Relaxed crystal structures

SnB2O4 (R-3), relaxed in r2SCAN:
{"group": "R-3", "cell": {"a": 7.279, "c": 19.406}, "sites": [["Sn", "3a", 0, 0, 0], ["Sn", "6c", 0, 0, 0.1723], ["B", "18f", 0.2659, 0.4488, 0.094], ["O", "18f", 0.2037, 0.2415, 0.0971], ["O", "18f", 0.4805, 0.6008, 0.0926]]}

Na2WO4 (C2/c), relaxed in r2SCAN:
{"group": "C2/c", "cell": {"a": 6.181, "b": 12.4, "c": 5.99, "beta": 119.65}, "sites": [["Na", "8f", 0.1796, 0.1239, 0.0548], ["W", "4e", 0, 0.3613, 0.25], ["O", "8f", 0.0428, 0.2863, 0.525], ["O", "8f", 0.2398, 0.0546, 0.6713]]}

Na2WO4 (P-1), relaxed in r2SCAN:
{"group": "P-1", "cell": {"a": 6.515, "b": 6.08, "c": 7.004, "alpha": 99.34, "beta": 100.9, "gamma": 122.46}, "sites": [["W", "2i", 0.611, 0.9339, 0.7652], ["O", "2i", 0.7419, -0.0096, 0.0289], ["O", "2i", 0.8152, 0.9056, 0.6414], ["O", "2i", 0.6181, 0.2224, 0.7336], ["O", "2i", 0.2929, 0.6171, 0.6644], ["Na", "2i", 0.2607, 0.2265, 0.7159], ["Na", "2i", 0.9355, 0.611, 0.695]]}

Na2WO4 (Cmcm), relaxed in r2SCAN:
{"group": "Cmcm", "cell": {"a": 6.2, "b": 9.431, "c": 7.174}, "sites": [["W", "4c", 0, 0.3547, 0.25], ["Na", "4a", 0, 0, 0], ["Na", "4c", 0, 0.6874, 0.25], ["O", "8f", 0, 0.2456, 0.049], ["O", "8g", 0.2318, 0.4675, 0.25]]}

Li2WO4 (P-1), relaxed in r2SCAN:
{"group": "P-1", "cell": {"a": 5.657, "b": 5.569, "c": 7.018, "alpha": 104.51, "beta": 96.72, "gamma": 121.99}, "sites": [["W", "2i", 0.6053, 0.9676, 0.7801], ["O", "2i", 0.7558, 1.0474, 0.0439], ["O", "2i", 0.8577, 0.9465, 0.6586], ["O", "2i", 0.6057, 0.2716, 0.7377], ["O", "2i", 0.2685, 0.5949, 0.6437], ["Li", "2i", 0.2468, 0.2395, 0.6503], ["Li", "2i", 0.9266, 0.6163, 0.6875]]}
